Relaxed surfaces of ThUAl4 (F-43m)

Miller indices refer to the conventional cell with roughly a = 7.9 Å. A slab's termination, or an adsorbate's site, needn't be the most stable one. Unless it was free, the lattice is the bulk crystal's, which may come from another functional.

A (111) slab (16 Al, 4 Th and 4 U atoms), relaxed in RPBE with the first 12 atoms held:
24
Lattice="5.6335 0 0 0 9.7408 0 0 0 23.0871" pbc="T T F"
Al 0 1.622 10.678
Al 1.401 4.05 10.681
Al 4.232 4.05 10.681
Al 2.817 6.492 10.678
Al 1.415 8.921 10.681
Al 4.218 8.921 10.681
Th 2.817 1.612 12.406
Th 0 6.483 12.406
Al 2.817 4.855 12.987
Al 0 9.726 12.987
U 0 3.233 13.555
U 2.817 8.103 13.555
Th 0 0.008 8.006
Th 2.817 4.878 8.006
Al 0 3.253 8.271
Al 2.817 8.124 8.271
U 2.817 1.619 9.048
U 0 6.49 9.048
Al 1.413 0.803 15.197
Al 4.22 0.803 15.197
Al 2.817 3.228 15.198
Al 1.403 5.673 15.197
Al 4.23 5.673 15.197
Al 0 8.098 15.198

A (111) slab (16 Al, 4 Th and 4 U atoms), relaxed in RPBE with the first 12 atoms held:
24
Lattice="5.6335 0 0 0 9.7408 0 0 0 23.0871" pbc="T T F"
Th 0 0.008 6.756
Th 2.817 4.878 6.756
Al 0 3.253 7.021
Al 2.817 8.124 7.021
U 2.817 1.619 7.798
U 0 6.49 7.798
Al 0 1.622 9.428
Al 1.401 4.05 9.431
Al 4.232 4.05 9.431
Al 2.817 6.492 9.428
Al 1.415 8.921 9.431
Al 4.218 8.921 9.431
Th 2.817 1.609 11.08
Th 0 6.479 11.08
Al 2.817 4.857 11.736
Al 0 9.728 11.736
U 0 3.231 12.45
U 2.817 8.101 12.45
Al 1.42 0.803 13.948
Al 4.213 0.803 13.948
Al 2.817 3.222 13.948
Al 1.397 5.673 13.948
Al 4.237 5.673 13.948
Al 0 8.092 13.948

A (111) slab with H added as an adsorbate (16 Al, 1 H, 4 Th and 4 U atoms), relaxed in RPBE with the first 12 atoms held:
25
Lattice="5.6335 0 0 0 9.7408 0 0 0 23.0871" pbc="T T F"
Al 1.413 0.803 6.64
Al 4.22 0.803 6.64
Al 2.817 3.228 6.64
Al 1.403 5.673 6.64
Al 4.23 5.673 6.64
Al 0 8.098 6.64
U 0 3.233 8.282
U 2.817 8.103 8.282
Al 2.817 4.855 8.85
Al 0 9.726 8.85
Th 2.817 1.612 9.431
Th 0 6.483 9.431
Al 0.001 1.635 11.153
Al 4.24 4.049 11.163
Al 1.404 4.056 11.18
Al 2.815 6.504 11.169
Al 1.424 8.922 11.153
Al 4.211 8.921 11.157
U 2.829 1.613 12.802
U 5.608 6.496 12.85
Al 0.034 3.217 13.54
Al 2.789 8.158 13.548
Th 5.627 0.023 13.827
Th 2.909 4.906 13.889
H 4.757 5.957 14.78

A (111) slab with H added as an adsorbate (16 Al, 1 H, 4 Th and 4 U atoms, net moment 0.3 μB), relaxed in RPBE with the first 12 atoms held:
25
Lattice="5.6335 0 0 0 9.7408 0 0 0 23.0871" pbc="T T F"
Al 1.413 0.803 6.64
Al 4.22 0.803 6.64
Al 2.817 3.228 6.64
Al 1.403 5.673 6.64
Al 4.23 5.673 6.64
Al 0 8.098 6.64
U 0 3.233 8.282
U 2.817 8.103 8.282
Al 2.817 4.855 8.85
Al 0 9.726 8.85
Th 2.817 1.612 9.431
Th 0 6.483 9.431
Al 0 1.625 11.145
Al 1.39 4.055 11.168
Al 4.243 4.055 11.168
Al 2.817 6.497 11.181
Al 1.428 8.922 11.158
Al 4.206 8.922 11.158
U 2.817 1.634 12.829
U 0 6.488 12.794
Al 0 3.199 13.526
Al 2.817 8.102 13.58
Th 0 0.013 13.828
Th 2.817 4.808 13.868
H 0 4.888 14.437
